Relaxed point defects in OsRu5Al7 (I4mm)

Each is one defect in a periodic cell, named by the atoms that it adds and removes. Nearby atoms may have rearranged, and its site needn't be the most stable one. Unless it was free, the lattice is the bulk crystal's, which may come from another functional.

One Ru vacancy (Al56Os8Ru39), relaxed in r2SCAN:
103
Lattice="6.0511 -6.0511 0 6.0511 6.0511 0 -13.6149 -16.6405 19.0341" pbc="T T T"
Ru 4.538 -4.538 1.46
Ru 7.564 -4.539 1.464
Ru 1.513 -1.513 1.47
Ru 4.537 -1.513 1.464
Ru 7.564 -1.513 1.462
Ru 10.59 -1.513 1.464
Ru 4.538 1.513 1.459
Ru 7.564 1.514 1.464
Al 3.024 -6.051 2.943
Al 6.049 -6.049 2.944
Al -0.002 -3.026 2.944
Al 3.027 -3.027 2.944
Al 6.051 -3.024 2.943
Al 9.076 -3.025 2.943
Al 3.026 0.002 2.944
Al 6.052 0 2.942
Ru 1.512 -7.563 4.411
Ru 4.539 -7.563 4.415
Ru -1.513 -4.538 4.413
Ru 1.512 -4.536 4.415
Ru 4.538 -4.538 4.414
Ru 7.563 -4.539 4.415
Ru 1.513 -1.513 4.413
Ru 4.536 -1.512 4.415
Al 0 -9.075 5.88
Al 3.025 -9.076 5.88
Al 0 -6.051 5.88
Al 3.024 -6.051 5.88
Al 6.05 -6.05 5.877
Al -3.025 -6.049 5.882
Al -0.002 -3.026 5.882
Al 3.026 -3.026 5.882
Os 1.512 -10.589 7.422
Os -1.513 -7.564 7.423
Os 1.513 -7.564 7.422
Os 4.538 -7.563 7.422
Os -1.513 -4.538 7.423
Os 1.513 -4.538 7.423
Os 4.538 -4.538 7.422
Os 1.513 -1.513 7.42
Al 0 -12.102 8.711
Al -3.025 -9.077 8.738
Al -0.001 -9.076 8.734
Al 3.026 -9.077 8.738
Al -3.025 -6.051 8.734
Al 0 -6.051 8.731
Al 3.025 -6.051 8.734
Al 0 -3.026 8.734
Al -1.509 -13.611 10.344
Al -4.541 -10.592 10.344
Al -1.509 -10.593 10.344
Al 1.509 -10.593 10.344
Al -4.542 -7.56 10.344
Al -1.51 -7.561 10.344
Al 1.51 -7.561 10.345
Al -1.51 -4.541 10.343
Ru -3.025 -15.128 11.591
Ru -6.051 -12.102 11.608
Ru -3.014 -12.102 11.615
Ru -6.051 -9.065 11.614
Ru -3.025 -9.077 11.59
Ru 0 -9.088 11.615
Ru -3.037 -6.051 11.614
Ru 0 -12.103 11.662
Al -4.534 -13.619 13.146
Al -1.542 -13.645 13.138
Al -7.567 -10.586 13.145
Al -4.534 -10.586 13.145
Al -1.542 -10.56 13.139
Al 1.543 -10.56 13.138
Al -4.508 -7.594 13.139
Al -1.516 -7.568 13.145
Ru -6.05 -15.14 14.612
Ru -3.025 -15.128 14.613
Ru -9.086 -12.103 14.611
Ru -6.05 -12.103 14.606
Ru -3.014 -12.103 14.612
Ru -6.051 -9.067 14.611
Ru -3.025 -9.077 14.613
Al -7.592 -16.612 16.097
Al -4.51 -16.613 16.097
Al -10.561 -13.643 16.096
Al -7.565 -13.617 16.086
Al -4.536 -13.617 16.086
Al -1.54 -13.643 16.097
Al -7.565 -10.589 16.086
Al -4.536 -10.588 16.086
Ru -6.051 -18.153 17.515
Ru -9.067 -18.153 17.556
Ru -12.102 -15.118 17.556
Ru -9.077 -15.128 17.588
Ru -6.051 -15.137 17.556
Ru -3.025 -15.128 17.588
Ru -9.086 -12.103 17.556
Ru -6.051 -12.103 17.569
Al -7.558 -19.66 19.028
Al -4.545 -19.659 19.028
Al -10.595 -16.645 19.027
Al -7.557 -16.647 19.029
Al -4.545 -16.647 19.028
Al -7.559 -13.61 19.027
Al -4.543 -13.61 19.027
Al -7.559 -10.594 19.027

One Os vacancy (Al56Os7Ru40), relaxed in r2SCAN:
103
Lattice="6.0511 -6.0511 0 6.0511 6.0511 0 -13.6149 -16.6405 19.0341" pbc="T T T"
Ru 4.538 -4.537 1.438
Ru 4.538 1.513 1.438
Ru 7.564 -4.53 1.465
Ru 1.513 -1.512 1.45
Ru 4.547 -1.512 1.466
Ru 7.564 -1.512 1.501
Ru 10.581 -1.513 1.465
Ru 7.564 1.505 1.466
Al 6.052 -6.051 2.935
Al 3.05 -6.026 2.924
Al 0 -3.024 2.935
Al 3.024 -3.024 2.935
Al 6.027 -3.049 2.924
Al 9.101 -3.049 2.924
Al 3.025 0 2.935
Al 6.027 0.025 2.924
Ru 4.527 -7.562 4.411
Ru -1.513 -4.537 4.404
Ru 1.512 -4.547 4.412
Ru 4.538 -4.537 4.403
Ru 7.563 -4.527 4.411
Ru 1.512 -1.512 4.416
Ru 4.547 -1.512 4.412
Al -0.034 -9.109 5.886
Al 3.059 -9.109 5.885
Al -3.021 -6.045 5.88
Al -0.034 -6.017 5.886
Al 3.059 -6.017 5.886
Al 6.046 -6.045 5.879
Al -0.005 -3.03 5.88
Al 3.03 -3.03 5.88
Os 1.513 -10.576 7.407
Os -1.5 -7.564 7.407
Ru 1.513 -7.563 7.35
Os 4.526 -7.564 7.407
Os 1.513 -4.551 7.407
Os -1.513 -4.538 7.442
Os 4.538 -4.538 7.441
Os 1.513 -1.512 7.42
Al 0.004 -12.105 8.723
Al -3.029 -9.072 8.725
Al 0.015 -9.062 8.715
Al 3.01 -9.061 8.716
Al -3.029 -6.055 8.724
Al 0.015 -6.066 8.715
Al 3.011 -6.066 8.715
Al 0.004 -3.021 8.724
Al -1.516 -13.615 10.332
Al -4.538 -10.593 10.331
Al -1.513 -10.589 10.32
Al 1.513 -10.586 10.332
Al -4.538 -7.564 10.336
Al -1.509 -7.563 10.331
Al -1.512 -4.538 10.319
Al 1.513 -7.563 10.38
Ru -3.025 -15.128 11.605
Ru -6.051 -12.101 11.607
Ru -3.024 -12.101 11.605
Ru -0.001 -12.101 11.598
Ru -6.052 -9.078 11.597
Ru -3.024 -9.078 11.596
Ru 0 -9.077 11.605
Ru -3.024 -6.049 11.597
Al -1.51 -13.615 13.142
Al -7.564 -10.588 13.139
Al -4.536 -10.586 13.14
Al -1.512 -10.589 13.142
Al 1.513 -10.592 13.142
Al -4.538 -7.564 13.139
Al -1.515 -7.565 13.14
Al -4.537 -13.616 13.151
Ru -6.051 -15.127 14.607
Ru -3.024 -15.129 14.607
Ru -9.074 -12.103 14.605
Ru -6.051 -12.102 14.61
Ru -3.026 -12.102 14.607
Ru 0.001 -12.103 14.611
Ru -6.05 -9.078 14.605
Ru -3.025 -9.076 14.607
Al -7.563 -16.641 16.076
Al -4.538 -16.641 16.076
Al -10.589 -13.614 16.077
Al -7.565 -13.617 16.075
Al -4.536 -13.617 16.076
Al -1.512 -13.615 16.076
Al -7.565 -10.587 16.075
Al -4.536 -10.588 16.075
Ru -9.077 -18.153 17.558
Ru -6.051 -18.153 17.56
Ru -12.102 -15.129 17.558
Ru -9.076 -15.128 17.563
Ru -6.051 -15.127 17.558
Ru -3.025 -15.128 17.563
Ru -9.075 -12.102 17.558
Ru -6.051 -12.102 17.554
Al -7.558 -19.661 19.025
Al -4.543 -19.66 19.024
Al -10.593 -16.644 19.025
Al -7.558 -16.645 19.025
Al -4.543 -16.646 19.025
Al -7.56 -13.611 19.025
Al -4.542 -13.611 19.025
Al -7.56 -10.592 19.026

One Al vacancy (Al55Os8Ru40), relaxed in r2SCAN:
103
Lattice="6.0511 -6.0511 0 6.0511 6.0511 0 -13.6149 -16.6405 19.0341" pbc="T T T"
Al 6.05 -6.05 0.005
Al 3.027 -3.027 0.004
Al 6.049 -3.027 0.001
Al 3.027 0.001 0.001
Al 9.078 0.002 0.001
Al 3.027 3.024 0.002
Al 6.05 3.024 0.001
Ru 4.538 -4.538 1.479
Ru 7.563 -4.537 1.476
Ru 1.511 -1.511 1.476
Ru 4.542 -1.51 1.47
Ru 7.562 -1.511 1.465
Ru 10.588 -1.512 1.476
Ru 4.541 1.51 1.472
Ru 7.561 1.509 1.47
Al 3.024 -3.024 2.945
Al 9.076 -3.025 2.945
Al 3.026 -6.051 2.952
Al 6.051 -6.051 2.962
Al 0 -3.021 2.952
Al 6.051 -3.026 2.952
Al 3.021 0 2.952
Al 6.052 -0.001 2.962
Ru 1.519 -7.571 4.429
Ru 4.525 -7.574 4.428
Ru -1.521 -4.53 4.426
Ru 1.519 -4.53 4.427
Ru 4.526 -4.526 4.427
Ru 7.574 -4.525 4.428
Ru 1.523 -1.523 4.427
Ru 4.53 -1.519 4.427
Al 6.051 -6.051 5.841
Al -0.002 -9.066 5.876
Al 3.026 -9.077 5.93
Al -0.001 -6.05 5.874
Al -3.017 -6.05 5.876
Al 3.015 -6.049 5.876
Al -0.001 -3.035 5.876
Al 3.024 -3.024 5.931
Os 1.453 -10.647 7.426
Os -1.513 -7.562 7.429
Os 1.511 -7.562 7.43
Os 4.596 -7.504 7.426
Os 4.598 -4.598 7.426
Os -1.512 -4.539 7.429
Os 1.511 -4.539 7.429
Os 1.454 -1.454 7.429
Al -3.025 -9.077 8.739
Al -0.001 -9.077 8.73
Al 3.025 -9.076 8.739
Al -3.027 -6.05 8.731
Al 0 -6.051 8.739
Al 3.026 -6.05 8.73
Al -0.001 -3.024 8.731
Al -1.426 -13.529 10.283
Al -1.426 -10.676 10.283
Al 1.427 -10.676 10.283
Al -4.54 -10.591 10.333
Al -1.512 -7.562 10.333
Al 1.511 -7.563 10.333
Al -4.624 -7.478 10.283
Al -1.511 -4.541 10.334
Ru -3.025 -15.128 11.547
Ru -3.025 -9.077 11.547
Ru -6.05 -12.103 11.607
Ru -3.002 -12.102 11.583
Ru -6.05 -9.053 11.584
Ru 0 -9.1 11.583
Ru -3.049 -6.052 11.584
Ru 0 -12.102 11.812
Al -1.559 -13.661 13.145
Al -4.527 -13.626 13.13
Al -7.574 -10.579 13.128
Al -4.527 -10.579 13.129
Al -1.558 -10.544 13.145
Al 1.559 -10.543 13.145
Al -4.491 -7.611 13.145
Al -1.523 -7.576 13.129
Ru -6.05 -15.127 14.609
Ru -3.024 -15.13 14.625
Ru -9.073 -12.102 14.608
Ru -6.051 -12.102 14.59
Ru -3.026 -12.103 14.609
Ru 0.002 -12.104 14.615
Ru -6.051 -9.08 14.608
Ru -3.024 -9.078 14.626
Al -7.558 -16.646 16.082
Al -4.542 -16.645 16.082
Al -10.593 -13.612 16.082
Al -7.557 -13.609 16.078
Al -4.543 -13.61 16.078
Al -1.508 -13.611 16.082
Al -7.557 -10.596 16.08
Al -4.544 -10.596 16.078
Ru -9.078 -18.154 17.565
Ru -6.05 -18.155 17.564
Ru -12.103 -15.13 17.568
Ru -9.076 -15.128 17.562
Ru -6.05 -15.126 17.565
Ru -3.024 -15.129 17.566
Ru -9.074 -12.101 17.568
Ru -6.051 -12.102 17.571
Al -7.565 -16.639 19.031
